Relaxed structures from a DFT study of Ru(C6H6)(chd) adsorbed on Ru(10-15)

They can include metastable forms and reference structures, such as a clean host or a free molecule. Learned potentials proposed many of the starting structures, and made any amorphous part.

A slab (C12H14Ru101), relaxed in rev-vdW-DF2 with the first 50 atoms held:
127
Lattice="14.2115 0 0 -6.4626 11.9131 0 0 0 25" pbc="T T F"
Ru 7.378 0.919 6
Ru 6.086 3.301 6
Ru 4.793 5.684 6
Ru 3.501 8.067 6
Ru 2.208 10.449 6
Ru 0.273 0.148 6.134
Ru -1.02 2.53 6.134
Ru -2.312 4.913 6.134
Ru -3.605 7.296 6.134
Ru -4.897 9.678 6.134
Ru 4.793 1.058 6.803
Ru 3.501 3.441 6.803
Ru 2.208 5.824 6.803
Ru 0.916 8.206 6.803
Ru -0.377 10.589 6.803
Ru 11.899 0.287 6.937
Ru 10.607 2.67 6.937
Ru 9.314 5.053 6.937
Ru 8.022 7.435 6.937
Ru 6.729 9.818 6.937
Ru 2.208 1.198 7.607
Ru 0.916 3.581 7.607
Ru -0.377 5.963 7.607
Ru -1.669 8.346 7.607
Ru -2.962 10.729 7.607
Ru 9.314 0.427 7.741
Ru 8.022 2.81 7.741
Ru 6.729 5.192 7.741
Ru 5.437 7.575 7.741
Ru 4.144 9.957 7.741
Ru -0.377 1.338 8.411
Ru -1.669 3.72 8.411
Ru -2.962 6.103 8.411
Ru -4.254 8.485 8.411
Ru -5.547 10.868 8.411
Ru 6.729 0.567 8.544
Ru 5.437 2.949 8.544
Ru 4.144 5.332 8.544
Ru 2.852 7.714 8.544
Ru 1.559 10.097 8.544
Ru 11.25 1.477 9.214
Ru 9.957 3.86 9.214
Ru 8.665 6.242 9.214
Ru 7.372 8.625 9.214
Ru 6.08 11.008 9.214
Ru 4.144 0.706 9.348
Ru 2.852 3.089 9.348
Ru 1.559 5.471 9.348
Ru 0.267 7.854 9.348
Ru -1.026 10.237 9.348
Ru 8.67 1.631 10.02
Ru 7.394 3.993 10.018
Ru 6.082 6.385 10.01
Ru 4.797 8.764 10.008
Ru 3.493 11.141 10.014
Ru 1.564 0.85 10.12
Ru 0.275 3.225 10.122
Ru -1.015 5.612 10.114
Ru -2.31 8.002 10.108
Ru -3.597 10.383 10.115
Ru 6.071 1.761 10.805
Ru 4.779 4.142 10.805
Ru 3.494 6.517 10.802
Ru 2.199 8.909 10.796
Ru 0.902 11.273 10.807
Ru 10.581 5.752 10.942
Ru 9.293 8.125 10.944
Ru 8.001 10.514 10.941
Ru 13.167 0.995 10.951
Ru 11.886 3.357 10.965
Ru 2.181 4.264 11.64
Ru 0.889 6.66 11.647
Ru -0.406 9.043 11.642
Ru -1.693 11.417 11.642
Ru 10.586 1.091 11.717
Ru 3.46 1.881 11.652
Ru 7.996 5.906 11.699
Ru 6.707 8.254 11.733
Ru 5.421 10.607 11.741
Ru 9.276 3.502 11.898
Ru 0.876 2.01 12.34
Ru -0.359 4.432 12.324
Ru -1.689 6.801 12.317
Ru -3.01 9.166 12.329
Ru -4.281 11.545 12.336
Ru 7.943 1.205 12.523
Ru 6.632 3.663 12.489
Ru 5.37 6.015 12.477
Ru 4.091 8.37 12.47
Ru 2.803 10.767 12.522
Ru 11.417 4.695 13.141
Ru 10.001 7.004 13.115
Ru 8.727 9.353 13.083
Ru 7.407 11.73 13.082
Ru 5.434 1.423 13.234
Ru 12.466 2.18 13.173
Ru 4.158 3.809 13.242
Ru 2.882 6.197 13.239
Ru 1.597 8.568 13.237
Ru 0.29 10.934 13.246
C 9.27 2.502 13.924
C 8.811 3.876 14.024
Ru 4.905 11.761 14.064
H 8.459 1.763 14.288
H 7.73 4.011 14.298
C 10.605 2.095 14.457
C 9.706 4.905 14.582
H 5.038 8.914 14.725
H 9.222 5.838 14.938
H 10.463 1.185 15.126
C 11.403 3.144 15.083
H 7.215 10.223 15.057
C 10.922 4.488 15.229
C 5.035 9.896 15.216
H 2.901 10.096 15.365
C 6.245 10.635 15.393
C 3.852 10.562 15.644
H 12.25 2.855 15.713
H -2.762 5.171 15.898
C 12.568 0.003 15.994
H 13.458 0.642 15.999
C 3.833 11.339 16.945
H 9.424 0.101 16.959
C 11.608 0.208 17.151
H 11.409 1.284 17.285
H 3.673 10.626 17.774
H 5.651 11.798 18.079

A slab (C12H14Ru101), relaxed in rev-vdW-DF2 with the first 50 atoms held:
127
Lattice="14.2115 0 0 -6.4626 11.9131 0 0 0 25" pbc="T T F"
Ru 7.378 0.919 6
Ru 6.086 3.301 6
Ru 4.793 5.684 6
Ru 3.501 8.067 6
Ru 2.208 10.449 6
Ru 0.273 0.148 6.134
Ru -1.02 2.53 6.134
Ru -2.312 4.913 6.134
Ru -3.605 7.296 6.134
Ru -4.897 9.678 6.134
Ru 4.793 1.058 6.803
Ru 3.501 3.441 6.803
Ru 2.208 5.824 6.803
Ru 0.916 8.206 6.803
Ru -0.377 10.589 6.803
Ru 11.899 0.287 6.937
Ru 10.607 2.67 6.937
Ru 9.314 5.053 6.937
Ru 8.022 7.435 6.937
Ru 6.729 9.818 6.937
Ru 2.208 1.198 7.607
Ru 0.916 3.581 7.607
Ru -0.377 5.963 7.607
Ru -1.669 8.346 7.607
Ru -2.962 10.729 7.607
Ru 9.314 0.427 7.741
Ru 8.022 2.81 7.741
Ru 6.729 5.192 7.741
Ru 5.437 7.575 7.741
Ru 4.144 9.957 7.741
Ru -0.377 1.338 8.411
Ru -1.669 3.72 8.411
Ru -2.962 6.103 8.411
Ru -4.254 8.485 8.411
Ru -5.547 10.868 8.411
Ru 6.729 0.567 8.544
Ru 5.437 2.949 8.544
Ru 4.144 5.332 8.544
Ru 2.852 7.714 8.544
Ru 1.559 10.097 8.544
Ru 11.25 1.477 9.214
Ru 9.957 3.86 9.214
Ru 8.665 6.242 9.214
Ru 7.372 8.625 9.214
Ru 6.08 11.008 9.214
Ru 4.144 0.706 9.348
Ru 2.852 3.089 9.348
Ru 1.559 5.471 9.348
Ru 0.267 7.854 9.348
Ru -1.026 10.237 9.348
Ru 8.672 1.614 10.007
Ru 7.371 4.003 10.034
Ru 6.062 6.379 10.018
Ru 4.791 8.774 10.021
Ru 3.502 11.153 10.009
Ru 1.572 0.849 10.114
Ru 0.281 3.232 10.114
Ru -1.024 5.617 10.123
Ru -2.312 7.995 10.123
Ru -3.6 10.382 10.118
Ru 6.072 1.763 10.794
Ru 4.794 4.148 10.781
Ru 3.49 6.53 10.776
Ru 2.196 8.91 10.788
Ru 0.907 11.289 10.797
Ru 13.171 0.978 10.937
Ru 11.896 3.364 10.929
Ru 10.596 5.751 10.937
Ru 8.001 10.499 10.94
Ru 9.301 8.115 10.951
Ru 3.475 1.881 11.644
Ru 2.168 4.256 11.62
Ru 0.878 6.638 11.644
Ru 10.587 1.115 11.733
Ru 9.333 3.436 11.735
Ru 7.974 5.936 11.738
Ru 6.705 8.257 11.727
Ru -0.414 9.031 11.652
Ru -1.698 11.423 11.655
Ru 5.412 10.642 11.756
Ru 0.875 2.018 12.332
Ru -0.381 4.391 12.333
Ru -1.713 6.787 12.334
Ru -2.994 9.196 12.334
Ru -4.303 11.544 12.336
Ru 7.972 1.235 12.474
Ru 5.334 6.014 12.538
Ru 4.096 8.439 12.471
Ru 2.794 10.779 12.471
Ru 6.696 3.608 12.564
Ru 12.613 2.196 13.081
Ru 11.312 4.561 13.096
Ru 9.948 6.946 13.149
Ru 8.719 9.364 13.095
Ru 7.413 11.728 13.086
Ru 5.498 1.419 13.231
Ru 1.545 8.617 13.216
Ru 0.305 10.969 13.233
Ru 4.135 3.755 13.292
Ru 2.752 6.228 13.301
Ru 8.738 4.7 13.867
C 5.321 5.981 14.812
H 6.371 6.278 14.888
C 4.331 7.015 14.975
H 4.671 8.06 14.989
C 4.953 4.615 15.182
H 11.518 4.556 15.156
H -3.666 6.853 15.2
C 10.405 4.696 15.301
C 2.583 5.343 15.349
H 9.905 2.553 15.408
C 3.585 4.294 15.39
C 9.813 6.018 15.377
C 2.996 6.717 15.386
H 5.73 3.939 15.529
C 9.554 3.574 15.569
H 1.556 5.09 15.617
H 3.31 3.327 15.821
H 2.346 7.504 15.778
C 8.215 3.919 15.901
H 7.51 3.085 15.966
H 8.128 7.141 16.089
C 8.789 6.337 16.451
C 7.974 5.085 16.845
H 6.903 5.324 16.899
H 9.309 6.746 17.336
H 8.262 4.756 17.861

A slab (C12H14Ru101), relaxed in rev-vdW-DF2 with the first 50 atoms held:
127
Lattice="14.2115 0 0 -6.4626 11.9131 0 0 0 25" pbc="T T F"
Ru 7.378 0.919 6
Ru 6.086 3.301 6
Ru 4.793 5.684 6
Ru 3.501 8.067 6
Ru 2.208 10.449 6
Ru 0.273 0.148 6.134
Ru -1.02 2.53 6.134
Ru -2.312 4.913 6.134
Ru -3.605 7.296 6.134
Ru -4.897 9.678 6.134
Ru 4.793 1.058 6.803
Ru 3.501 3.441 6.803
Ru 2.208 5.824 6.803
Ru 0.916 8.206 6.803
Ru -0.377 10.589 6.803
Ru 11.899 0.287 6.937
Ru 10.607 2.67 6.937
Ru 9.314 5.053 6.937
Ru 8.022 7.435 6.937
Ru 6.729 9.818 6.937
Ru 2.208 1.198 7.607
Ru 0.916 3.581 7.607
Ru -0.377 5.963 7.607
Ru -1.669 8.346 7.607
Ru -2.962 10.729 7.607
Ru 9.314 0.427 7.741
Ru 8.022 2.81 7.741
Ru 6.729 5.192 7.741
Ru 5.437 7.575 7.741
Ru 4.144 9.957 7.741
Ru -0.377 1.338 8.411
Ru -1.669 3.72 8.411
Ru -2.962 6.103 8.411
Ru -4.254 8.485 8.411
Ru -5.547 10.868 8.411
Ru 6.729 0.567 8.544
Ru 5.437 2.949 8.544
Ru 4.144 5.332 8.544
Ru 2.852 7.714 8.544
Ru 1.559 10.097 8.544
Ru 11.25 1.477 9.214
Ru 9.957 3.86 9.214
Ru 8.665 6.242 9.214
Ru 7.372 8.625 9.214
Ru 6.08 11.008 9.214
Ru 4.144 0.706 9.348
Ru 2.852 3.089 9.348
Ru 1.559 5.471 9.348
Ru 0.267 7.854 9.348
Ru -1.026 10.237 9.348
Ru 8.668 1.617 10.023
Ru 7.386 4.006 10.014
Ru 6.087 6.379 10.003
Ru 4.79 8.765 9.999
Ru 3.502 11.154 10.016
Ru 1.563 0.849 10.126
Ru 0.28 3.237 10.122
Ru -1.014 5.616 10.112
Ru -2.308 8.003 10.128
Ru -3.609 10.38 10.14
Ru 6.078 1.76 10.79
Ru 4.788 4.138 10.792
Ru 3.493 6.523 10.796
Ru 2.198 8.907 10.792
Ru 0.909 11.287 10.784
Ru 13.18 0.972 10.944
Ru 11.874 3.361 10.935
Ru 10.589 5.737 10.935
Ru 9.306 8.124 10.924
Ru 7.998 10.508 10.909
Ru 2.185 4.273 11.649
Ru -0.401 9.027 11.645
Ru -1.686 11.426 11.636
Ru 10.585 1.114 11.737
Ru 3.476 1.881 11.662
Ru 8.001 5.893 11.737
Ru 0.889 6.653 11.654
Ru 6.689 8.25 11.712
Ru 5.401 10.637 11.727
Ru 9.286 3.491 11.752
Ru 0.873 2.064 12.329
Ru -0.422 4.401 12.329
Ru -1.712 6.781 12.332
Ru -2.987 9.154 12.39
Ru -4.272 11.546 12.385
Ru 7.974 1.236 12.472
Ru 6.689 3.642 12.466
Ru 5.382 6.004 12.471
Ru 4.089 8.392 12.468
Ru 2.802 10.773 12.471
Ru 12.573 2.233 13.08
Ru 11.29 4.587 13.09
Ru 10.023 6.943 13.08
Ru 8.647 9.314 13.087
Ru 7.423 11.756 13.129
Ru 4.188 3.83 13.228
Ru 2.9 6.199 13.232
Ru 1.618 8.567 13.229
Ru 5.487 1.469 13.274
Ru 0.285 10.903 13.27
Ru -2.481 11.369 14.277
C 0.886 0.214 15.021
C 6.819 10.501 15.047
C 7.77 9.411 15.077
H 5.754 10.267 15.095
H 1.212 1.246 15.184
H 6.125 1.424 15.191
C -5.034 9.684 15.152
H 0.523 10.832 15.191
C -4.529 11.079 15.246
H 7.392 8.406 15.288
C -0.586 11.103 15.349
C 7.254 11.838 15.269
C 5.427 0.566 15.45
H 13.015 0.7 15.591
H -4.386 8.908 15.569
H -1.351 9.098 15.605
C -1.539 10.146 15.865
C 4.191 0.746 16.135
H 3.729 1.737 16.077
H -4.154 11.237 16.262
C -2.152 10.39 17.227
H -3.067 9.786 17.334
C -2.454 11.888 17.431
H 2.998 0.129 17.842
H -1.459 10.017 18.004
H 4.697 0.413 18.177

A slab (C12H14Ru101), relaxed in rev-vdW-DF2 with the first 50 atoms held:
127
Lattice="14.2115 0 0 -6.4626 11.9131 0 0 0 25" pbc="T T F"
Ru 7.378 0.919 6
Ru 6.086 3.301 6
Ru 4.793 5.684 6
Ru 3.501 8.067 6
Ru 2.208 10.449 6
Ru 0.273 0.148 6.134
Ru -1.02 2.53 6.134
Ru -2.312 4.913 6.134
Ru -3.605 7.296 6.134
Ru -4.897 9.678 6.134
Ru 4.793 1.058 6.803
Ru 3.501 3.441 6.803
Ru 2.208 5.824 6.803
Ru 0.916 8.206 6.803
Ru -0.377 10.589 6.803
Ru 11.899 0.287 6.937
Ru 10.607 2.67 6.937
Ru 9.314 5.053 6.937
Ru 8.022 7.435 6.937
Ru 6.729 9.818 6.937
Ru 2.208 1.198 7.607
Ru 0.916 3.581 7.607
Ru -0.377 5.963 7.607
Ru -1.669 8.346 7.607
Ru -2.962 10.729 7.607
Ru 9.314 0.427 7.741
Ru 8.022 2.81 7.741
Ru 6.729 5.192 7.741
Ru 5.437 7.575 7.741
Ru 4.144 9.957 7.741
Ru -0.377 1.338 8.411
Ru -1.669 3.72 8.411
Ru -2.962 6.103 8.411
Ru -4.254 8.485 8.411
Ru -5.547 10.868 8.411
Ru 6.729 0.567 8.544
Ru 5.437 2.949 8.544
Ru 4.144 5.332 8.544
Ru 2.852 7.714 8.544
Ru 1.559 10.097 8.544
Ru 11.25 1.477 9.214
Ru 9.957 3.86 9.214
Ru 8.665 6.242 9.214
Ru 7.372 8.625 9.214
Ru 6.08 11.008 9.214
Ru 4.144 0.706 9.348
Ru 2.852 3.089 9.348
Ru 1.559 5.471 9.348
Ru 0.267 7.854 9.348
Ru -1.026 10.237 9.348
Ru 8.671 1.63 10.008
Ru 7.38 4.006 10.011
Ru 6.081 6.384 10.009
Ru 4.789 8.765 10.017
Ru 3.489 11.158 9.998
Ru 1.569 0.848 10.136
Ru 0.281 3.234 10.118
Ru -1.009 5.616 10.12
Ru -2.308 7.992 10.12
Ru -3.609 10.38 10.133
Ru 6.077 1.761 10.796
Ru 4.787 4.136 10.807
Ru 3.498 6.524 10.803
Ru 2.199 8.901 10.788
Ru 0.904 11.292 10.8
Ru 13.179 0.968 10.947
Ru 11.883 3.35 10.925
Ru 10.591 5.744 10.927
Ru 9.285 8.136 10.931
Ru 8.004 10.51 10.951
Ru 0.893 6.653 11.644
Ru -0.391 9.046 11.632
Ru -1.69 11.416 11.647
Ru 10.58 1.121 11.723
Ru 3.469 1.882 11.657
Ru 9.286 3.501 11.75
Ru 2.184 4.268 11.654
Ru 7.997 5.885 11.741
Ru 5.386 10.711 11.692
Ru 6.719 8.237 11.757
Ru 0.877 2.031 12.342
Ru -0.414 4.394 12.327
Ru -1.703 6.75 12.334
Ru -4.32 11.579 12.34
Ru -2.952 9.173 12.408
Ru 7.973 1.248 12.47
Ru 6.681 3.632 12.474
Ru 5.385 6.002 12.488
Ru 4.08 8.372 12.539
Ru 2.789 10.783 12.461
Ru 12.596 2.235 13.088
Ru 11.306 4.52 13.069
Ru 10.016 6.903 13.119
Ru 7.34 11.686 13.148
Ru 5.482 1.429 13.234
Ru 4.19 3.807 13.243
Ru 2.891 6.205 13.24
Ru 1.597 8.589 13.229
Ru 8.633 9.301 13.156
Ru 0.325 10.978 13.239
Ru 6.052 9.468 13.922
C -2.296 8.871 14.533
H -1.246 9.18 14.585
H 12.687 0.54 14.731
C -3.318 9.843 14.687
H 3.997 11.414 14.65
C -2.595 7.464 14.769
H -3.029 10.893 14.797
H -1.747 6.792 14.953
C -4.656 9.454 15.081
C 4.83 10.846 15.081
C 6.184 11.377 15.144
C 10.317 7.069 15.237
C 9.27 8.047 15.243
H 8.303 7.75 15.648
H 3.718 9.017 15.563
C 4.672 9.546 15.625
H -5.249 10.187 15.622
H 10.171 6.11 15.74
C 5.89 8.953 16.086
H 5.867 7.876 16.289
H -6.283 11.587 16.424
C 6.886 11.237 16.488
H 7.793 9.321 17.046
C 6.796 9.779 16.979
H 12.852 0.004 17.204
H 6.391 9.747 18.008
